Relaxed surfaces of TmAgTe2 (P3m1)

Miller indices refer to the conventional cell with roughly a = 4.3 Å, c = 7.3 Å. A slab's termination, or an adsorbate's site, needn't be the most stable one. Unless it was free, the lattice is the bulk crystal's, which may come from another functional.

A (11-20) slab (4 Ag, 8 Te and 4 Tm atoms), relaxed in RPBE with the first 8 atoms held:
16
Lattice="7.5457 0 0 0 7.7874 0 0 0 22.0441" pbc="T T F"
Te 1.709 1.298 9.898
Ag 4.51 1.298 9.898
Tm 0.097 3.894 9.898
Te 5.84 6.49 9.898
Tm 0.097 0 12.146
Te 5.84 2.596 12.146
Te 1.709 5.192 12.146
Ag 4.51 5.192 12.146
Te 1.516 5.311 7.53
Te 5.904 2.511 7.665
Tm 0.004 0.019 7.993
Ag 4.097 4.605 8.14
Ag 4.097 0.712 13.905
Tm 0.004 3.913 14.051
Te 5.904 6.404 14.379
Te 1.516 1.418 14.514

A (11-20) slab (4 Ag, 8 Te and 4 Tm atoms), relaxed in RPBE with the first 8 atoms held:
16
Lattice="7.5457 0 0 0 7.7874 0 0 0 22.0441" pbc="T T F"
Te 1.516 5.311 6.28
Te 5.904 2.511 6.415
Tm 0.004 0.019 6.743
Ag 4.097 4.605 6.89
Te 1.709 1.298 8.648
Ag 4.51 1.298 8.648
Tm 0.097 3.894 8.648
Te 5.84 6.49 8.648
Te 1.905 5.338 10.751
Te 5.77 2.588 10.973
Tm 0.162 0.083 11.127
Ag 4.694 5.366 11.351
Tm 0.191 3.969 12.646
Ag 4.237 0.573 12.663
Te 1.708 1.523 13.303
Te 6.18 6.445 13.438
